Relaxed structures: Hf2Ni2Zn3

Films of Hf2Ni2Zn3 with (100) faces were cut to different thicknesses. Each has the bulk's composition, and bare surfaces. Indices refer to the conventional cell of the ordered crystal (C2/m). The in-plane lattice was held at the bulk's, and all atoms relaxed.

The (100) surface of Hf2Ni2Zn3 (C2/m), 4.1 Å film, relaxed in r2SCAN:
7
Lattice="6.2256 0 0 0 4.0414 0 0 0 15.4047" pbc="T T F"
Ni 2.569 0 6.451
Zn 3.961 2.021 6.561
Hf 6.023 0 6.811
Zn 1.603 2.021 7.702
Hf 3.408 0 8.594
Zn 5.471 2.021 8.844
Ni 0.638 0 8.954

The (100) surface of Hf2Ni2Zn3 (C2/m), 4.1 Å film, relaxed in PBEsol:
7
Lattice="6.2071 0 0 0 4.0182 0 0 0 15.4047" pbc="T T F"
Ni 2.528 0 6.456
Zn 3.934 2.009 6.549
Hf 5.981 0 6.82
Zn 1.598 2.009 7.702
Hf 3.423 0 8.585
Ni 0.669 0 8.949
Zn 5.47 2.009 8.855

The (100) surface of Hf2Ni2Zn3 (C2/m), 12.3 Å film, relaxed in r2SCAN:
21
Lattice="6.2256 0 0 0 4.0414 0 0 0 23.6281" pbc="T T F"
Ni 2.453 0 6.641
Zn 3.86 2.021 6.618
Hf 5.884 0 6.681
Zn 1.478 2.021 7.515
Zn 5.447 2.021 8.708
Ni 0.793 0 8.867
Hf 3.409 0 8.894
Hf 1.355 2.021 10.599
Ni 3.952 2.021 10.62
Zn 5.544 0 10.813
Zn 3.206 0 11.814
Zn 0.868 0 12.815
Ni 2.461 2.021 13.008
Hf 5.057 2.021 13.029
Hf 3.003 0 14.734
Ni 5.619 0 14.761
Zn 0.965 2.021 14.92
Zn 4.934 2.021 16.113
Hf 0.528 0 16.947
Ni 3.959 0 16.987
Zn 2.552 2.021 17.01

The (100) surface of Hf2Ni2Zn3 (C2/m), 12.3 Å film, relaxed in PBEsol:
21
Lattice="6.2071 0 0 0 4.0182 0 0 0 23.6281" pbc="T T F"
Zn 3.85 2.009 6.646
Ni 2.441 0 6.661
Hf 5.865 0 6.715
Zn 1.481 2.009 7.548
Zn 5.433 2.009 8.723
Ni 0.8 0 8.889
Hf 3.413 0 8.908
Hf 1.355 2.009 10.602
Ni 3.942 2.009 10.628
Zn 5.529 0 10.824
Zn 3.197 0 11.814
Zn 0.864 0 12.804
Ni 2.451 2.009 13
Hf 5.038 2.009 13.027
Hf 2.98 0 14.721
Ni 5.594 0 14.739
Zn 0.96 2.009 14.906
Zn 4.912 2.009 16.08
Hf 0.528 0 16.913
Ni 3.953 0 16.967
Zn 2.543 2.009 16.982
